Relaxed surfaces of ZnCd3S4 (I-42m)

Miller indices refer to the conventional cell with roughly a = 5.7 Å, c = 11.4 Å. A slab's termination, or an adsorbate's site, needn't be the most stable one. Unless it was free, the lattice is the bulk crystal's, which may come from another functional.

A (001) slab (9 Cd, 12 S and 3 Zn atoms), relaxed in r2SCAN+rVV10:
24
Lattice="5.6981 0 0 0 5.6981 0 0 0 31.4208" pbc="T T F"
Cd 0 2.849 8.233
S 4.155 1.129 8.521
S 1.543 4.569 8.521
Zn 0 0 9.914
Cd 2.849 2.849 9.937
S 1.311 1.359 11.311
S 4.387 4.339 11.311
Cd 2.849 0 12.791
Cd 0 2.849 12.865
S 4.174 1.499 14.346
S 1.524 4.199 14.346
Cd 0 0 15.71
Zn 2.849 2.849 15.71
S 1.524 1.499 17.075
S 4.174 4.199 17.075
Cd 2.849 0 18.629
Cd 0 2.849 18.556
S 4.387 1.359 20.109
S 1.311 4.339 20.109
Zn 0 0 21.507
Cd 2.849 2.849 21.484
S 1.543 1.129 22.9
S 4.155 4.569 22.9
Cd 0 2.849 23.188

A (110) slab (15 Cd, 20 S and 5 Zn atoms), relaxed in r2SCAN+rVV10 with the first 16 atoms held:
40
Lattice="6.9641 0 0 -2.302 6.5727 0 0 0 32.6242" pbc="T T F"
Zn 0 0 13.347
S -0.001 2.332 13.347
Cd 2.331 3.286 13.347
S 2.461 5.803 13.347
S -1.201 5.792 15.248
Cd 3.482 0 15.361
Cd -1.151 3.286 15.361
S 3.432 2.505 15.474
Cd 0 0 17.376
S 0.13 2.516 17.376
Zn 2.331 3.286 17.376
S 2.33 5.618 17.376
S 3.432 2.505 19.277
Cd 3.482 0 19.39
Cd -1.151 3.286 19.39
S -1.201 5.792 19.504
S -1.316 5.874 6.975
S 3.278 2.615 7.192
Cd 3.147 0.215 7.66
Cd 5.5 3.531 7.66
Zn 2.328 3.289 9.177
Cd -2.3 6.571 9.186
S 0.113 2.531 9.286
S 2.31 5.63 9.286
S 3.391 2.534 11.154
Cd 3.47 0.014 11.338
Cd 5.796 3.293 11.338
S -1.239 5.819 11.407
Zn 6.954 0.007 21.388
Cd 2.319 3.295 21.401
S -0.033 2.341 21.462
S 2.442 5.83 21.462
S -1.19 5.784 23.276
S 3.427 2.509 23.561
Cd -1.122 3.28 23.589
Cd 1.196 6.547 23.589
Zn 2.019 3.508 25.04
Cd 6.665 0.212 25.074
S 0.072 2.572 25.686
S 2.258 5.654 25.686
